Relaxed surfaces of Ir3Si4 (Pnma)

Miller indices refer to the conventional cell with roughly a = 18.9 Å, b = 3.7 Å, c = 5.8 Å. A slab's termination, or an adsorbate's site, needn't be the most stable one. Unless it was free, the lattice is the bulk crystal's, which may come from another functional.

A (011) slab (36 Ir and 48 Si atoms), relaxed in r2SCAN:
84
Lattice="6.8873 0 0 0 18.8997 0 0 0 23.8851" pbc="T T F"
Si 6.295 4.339 7.408
Si 2.851 5.111 7.408
Si 0.801 0.932 8.102
Si 4.245 8.518 8.102
Ir 1.38 3.253 8.222
Ir 4.284 3.383 8.226
Ir 0.84 6.067 8.226
Ir 4.823 6.196 8.222
Si 4.839 12.176 8.363
Si 1.396 16.174 8.363
Si 1.241 11.115 8.582
Si 4.684 17.234 8.582
Ir 5.335 0.577 8.922
Ir 1.891 8.873 8.922
Ir 5.879 10.076 9.058
Ir 2.435 18.274 9.058
Si 2.951 1.685 9.268
Si 6.282 2.702 9.294
Si 2.839 6.747 9.294
Si 6.395 7.765 9.268
Ir 2.782 12.715 9.35
Ir 6.225 15.635 9.35
Ir 6.772 12.775 9.568
Ir 3.328 15.575 9.568
Si 3.583 10.392 9.762
Si 0.139 17.958 9.762
Si 4.449 4.394 10.326
Si 1.006 5.056 10.326
Si 4.748 13.795 10.391
Si 1.304 14.554 10.391
Ir 2.405 3.314 11.14
Ir 5.848 6.136 11.14
Si 5.803 0.98 11.193
Si 2.359 8.47 11.193
Si 6.174 11.21 11.343
Si 2.73 17.14 11.343
Ir 6.391 3.316 11.53
Ir 2.947 6.134 11.53
Si 2.978 12.174 11.559
Si 6.422 16.176 11.559
Ir 3.4 0.59 11.701
Ir 6.844 8.86 11.701
Ir 3.879 10.04 12.185
Ir 0.435 18.309 12.185
Si 4.301 2.724 12.326
Si 0.857 6.726 12.326
Ir 0.888 12.766 12.355
Ir 4.332 15.584 12.355
Si 1.105 1.76 12.542
Si 4.549 7.69 12.542
Si 1.476 10.43 12.692
Ir 4.874 12.763 12.745
Ir 1.431 15.586 12.745
Si 4.92 17.919 12.692
Si 2.531 4.345 13.494
Si 5.975 5.105 13.494
Si 2.83 13.844 13.559
Si 6.273 14.506 13.559
Si 3.696 0.942 14.123
Si 0.253 8.508 14.123
Ir 0.508 3.325 14.317
Ir 3.951 6.125 14.317
Ir 4.497 3.265 14.535
Ir 1.054 6.185 14.535
Si 4.328 11.134 14.617
Si 0.997 12.152 14.591
Si 4.44 16.197 14.591
Si 0.884 17.215 14.617
Ir 1.4 0.626 14.827
Ir 4.844 8.824 14.827
Ir 1.944 10.027 14.963
Ir 5.388 18.323 14.963
Si 6.039 1.666 15.303
Si 2.595 7.784 15.303
Si 2.44 2.726 15.522
Si 5.883 6.724 15.522
Ir 5.899 12.703 15.663
Ir 2.995 12.833 15.659
Ir 6.439 15.517 15.659
Ir 2.456 15.646 15.663
Si 6.478 10.382 15.783
Si 3.034 17.967 15.783
Si 0.984 13.788 16.477
Si 4.428 14.561 16.477

A (011) slab with CO added as an adsorbate (1 C, 36 Ir, 1 O and 48 Si atoms), relaxed in r2SCAN with the first 54 atoms held:
86
Lattice="6.8873 0 0 0 18.8997 0 0 0 23.8851" pbc="T T F"
Si 6.295 4.339 6.158
Si 2.851 5.111 6.158
Si 0.801 0.932 6.852
Si 4.245 8.518 6.852
Ir 1.38 3.253 6.972
Ir 4.284 3.383 6.976
Ir 0.84 6.067 6.976
Ir 4.823 6.196 6.972
Si 4.839 12.176 7.113
Si 1.396 16.174 7.113
Si 1.241 11.115 7.332
Si 4.684 17.234 7.332
Ir 5.335 0.577 7.672
Ir 1.891 8.873 7.672
Ir 5.879 10.076 7.808
Ir 2.435 18.274 7.808
Si 2.951 1.685 8.018
Si 6.282 2.702 8.044
Si 2.839 6.747 8.044
Si 6.395 7.765 8.018
Ir 2.782 12.715 8.1
Ir 6.225 15.635 8.1
Ir 6.772 12.775 8.318
Ir 3.328 15.575 8.318
Si 3.583 10.392 8.512
Si 0.139 17.958 8.512
Si 4.449 4.394 9.076
Si 1.006 5.056 9.076
Si 4.748 13.795 9.141
Si 1.304 14.554 9.141
Si 5.803 0.98 9.943
Ir 2.405 3.314 9.89
Ir 5.848 6.136 9.89
Si 2.359 8.47 9.943
Si 6.174 11.21 10.093
Si 2.73 17.14 10.093
Ir 6.391 3.316 10.28
Ir 2.947 6.134 10.28
Si 2.978 12.174 10.309
Si 6.422 16.176 10.309
Ir 3.4 0.59 10.451
Ir 6.844 8.86 10.451
Ir 3.879 10.04 10.935
Ir 0.435 18.309 10.935
Si 4.301 2.724 11.076
Si 0.857 6.726 11.076
Ir 0.888 12.766 11.105
Ir 4.332 15.584 11.105
Si 1.105 1.76 11.292
Si 4.549 7.69 11.292
Si 1.476 10.43 11.442
Si 4.92 17.919 11.442
Ir 4.874 12.763 11.495
Ir 1.431 15.586 11.495
Si 5.972 5.1 12.248
Si 2.53 4.344 12.25
Si 2.829 13.848 12.312
Si 6.271 14.518 12.384
Si 3.696 0.934 12.873
Si 0.252 8.513 12.874
Ir 0.503 3.319 13.07
Ir 3.951 6.129 13.07
Ir 4.494 3.256 13.286
Ir 1.052 6.185 13.285
Si 0.987 12.153 13.328
Si 4.465 16.198 13.346
Si 0.87 17.185 13.32
Si 4.319 11.137 13.355
Ir 1.387 0.606 13.554
Ir 4.843 8.835 13.573
Ir 1.931 10.035 13.722
Ir 5.375 18.322 13.723
Si 2.59 7.791 14.045
Si 6.036 1.661 14.072
Si 2.433 2.707 14.267
Si 5.883 6.731 14.269
Ir 2.453 15.615 14.336
Ir 2.979 12.809 14.411
Ir 5.889 12.754 14.378
Si 6.47 10.4 14.547
Si 3.01 17.956 14.532
Ir 6.405 15.628 14.705
Si 0.973 13.742 15.229
Si 4.348 14.526 15.252
C 6.565 16.551 16.368
O 6.654 17.13 17.351

A (011) slab (36 Ir and 48 Si atoms), relaxed in HSE06+D4 with the first 54 atoms held:
84
Lattice="6.8873 0 0 0 18.8997 0 0 0 23.8851" pbc="T T F"
Si 6.295 4.339 6.158
Si 2.851 5.111 6.158
Si 0.801 0.932 6.852
Si 4.245 8.518 6.852
Ir 1.38 3.253 6.972
Ir 4.284 3.383 6.976
Ir 0.84 6.067 6.976
Ir 4.823 6.196 6.972
Si 4.839 12.176 7.113
Si 1.396 16.174 7.113
Si 1.241 11.115 7.332
Si 4.684 17.234 7.332
Ir 5.335 0.577 7.672
Ir 1.891 8.873 7.672
Ir 5.879 10.076 7.808
Ir 2.435 18.274 7.808
Si 2.951 1.685 8.018
Si 6.282 2.702 8.044
Si 2.839 6.747 8.044
Si 6.395 7.765 8.018
Ir 2.782 12.715 8.1
Ir 6.225 15.635 8.1
Ir 6.772 12.775 8.318
Ir 3.328 15.575 8.318
Si 3.583 10.392 8.512
Si 0.139 17.958 8.512
Si 4.449 4.394 9.076
Si 1.006 5.056 9.076
Si 4.748 13.795 9.141
Si 1.304 14.554 9.141
Si 5.803 0.98 9.943
Ir 2.405 3.314 9.89
Ir 5.848 6.136 9.89
Si 2.359 8.47 9.943
Si 6.174 11.21 10.093
Si 2.73 17.14 10.093
Ir 6.391 3.316 10.28
Ir 2.947 6.134 10.28
Si 2.978 12.174 10.309
Si 6.422 16.176 10.309
Ir 3.4 0.59 10.451
Ir 6.844 8.86 10.451
Ir 3.879 10.04 10.935
Ir 0.435 18.309 10.935
Si 4.301 2.724 11.076
Si 0.857 6.726 11.076
Ir 0.888 12.766 11.105
Ir 4.332 15.584 11.105
Si 1.105 1.76 11.292
Si 4.549 7.69 11.292
Si 1.476 10.43 11.442
Si 4.92 17.919 11.442
Ir 4.874 12.763 11.495
Ir 1.431 15.586 11.495
Si 2.528 4.351 12.195
Si 5.972 5.099 12.195
Si 2.837 13.854 12.271
Si 6.281 14.495 12.271
Si 3.706 0.939 12.835
Si 0.262 8.51 12.835
Ir 0.51 3.331 13.036
Ir 3.953 6.118 13.036
Ir 4.502 3.272 13.251
Ir 1.058 6.178 13.251
Si 4.332 11.132 13.308
Si 1.016 12.141 13.301
Si 4.459 16.208 13.301
Si 0.888 17.218 13.308
Ir 1.407 0.623 13.526
Ir 4.851 8.826 13.526
Ir 1.97 10.026 13.672
Ir 5.413 18.324 13.672
Si 6.041 1.669 13.97
Si 2.598 7.781 13.97
Si 2.448 2.72 14.189
Si 5.892 6.73 14.189
Ir 5.914 12.709 14.344
Ir 3.007 12.828 14.35
Ir 6.451 15.522 14.35
Ir 2.47 15.641 14.344
Si 6.483 10.387 14.46
Si 3.04 17.962 14.46
Si 0.995 13.797 15.113
Si 4.439 14.552 15.113

A (011) slab with CO added as an adsorbate (1 C, 36 Ir, 1 O and 48 Si atoms), relaxed in HSE06+D4 with the first 54 atoms held:
86
Lattice="6.8873 0 0 0 18.8997 0 0 0 23.8851" pbc="T T F"
Si 6.295 4.339 6.158
Si 2.851 5.111 6.158
Si 0.801 0.932 6.852
Si 4.245 8.518 6.852
Ir 1.38 3.253 6.972
Ir 4.284 3.383 6.976
Ir 0.84 6.067 6.976
Ir 4.823 6.196 6.972
Si 4.839 12.176 7.113
Si 1.396 16.174 7.113
Si 1.241 11.115 7.332
Si 4.684 17.234 7.332
Ir 5.335 0.577 7.672
Ir 1.891 8.873 7.672
Ir 5.879 10.076 7.808
Ir 2.435 18.274 7.808
Si 2.951 1.685 8.018
Si 6.282 2.702 8.044
Si 2.839 6.747 8.044
Si 6.395 7.765 8.018
Ir 2.782 12.715 8.1
Ir 6.225 15.635 8.1
Ir 6.772 12.775 8.318
Ir 3.328 15.575 8.318
Si 3.583 10.392 8.512
Si 0.139 17.958 8.512
Si 4.449 4.394 9.076
Si 1.006 5.056 9.076
Si 4.748 13.795 9.141
Si 1.304 14.554 9.141
Si 5.803 0.98 9.943
Ir 2.405 3.314 9.89
Ir 5.848 6.136 9.89
Si 2.359 8.47 9.943
Si 6.174 11.21 10.093
Si 2.73 17.14 10.093
Ir 6.391 3.316 10.28
Ir 2.947 6.134 10.28
Si 2.978 12.174 10.309
Si 6.422 16.176 10.309
Ir 3.4 0.59 10.451
Ir 6.844 8.86 10.451
Ir 3.879 10.04 10.935
Ir 0.435 18.309 10.935
Si 4.301 2.724 11.076
Si 0.857 6.726 11.076
Ir 0.888 12.766 11.105
Ir 4.332 15.584 11.105
Si 1.105 1.76 11.292
Si 4.549 7.69 11.292
Si 1.476 10.43 11.442
Si 4.92 17.919 11.442
Ir 4.874 12.763 11.495
Ir 1.431 15.586 11.495
Si 2.524 4.347 12.201
Si 5.968 5.094 12.198
Si 2.834 13.854 12.269
Si 6.277 14.519 12.343
Si 3.703 0.93 12.837
Si 0.258 8.514 12.835
Ir 0.502 3.321 13.039
Ir 3.951 6.12 13.037
Ir 4.496 3.263 13.254
Ir 1.054 6.175 13.252
Si 4.319 11.137 13.3
Si 1 12.14 13.288
Si 4.468 16.205 13.306
Si 0.869 17.186 13.267
Ir 1.394 0.602 13.508
Ir 4.849 8.837 13.526
Ir 1.955 10.031 13.679
Ir 5.399 18.317 13.683
Si 6.034 1.659 13.991
Si 2.591 7.785 13.963
Si 2.438 2.703 14.188
Si 5.889 6.732 14.189
Ir 5.901 12.752 14.32
Ir 2.451 15.612 14.279
Ir 2.986 12.811 14.351
Si 6.472 10.406 14.472
Si 3.016 17.947 14.465
Ir 6.404 15.626 14.627
Si 0.98 13.763 15.112
Si 4.356 14.523 15.151
C 6.571 16.534 16.3
O 6.667 17.098 17.282
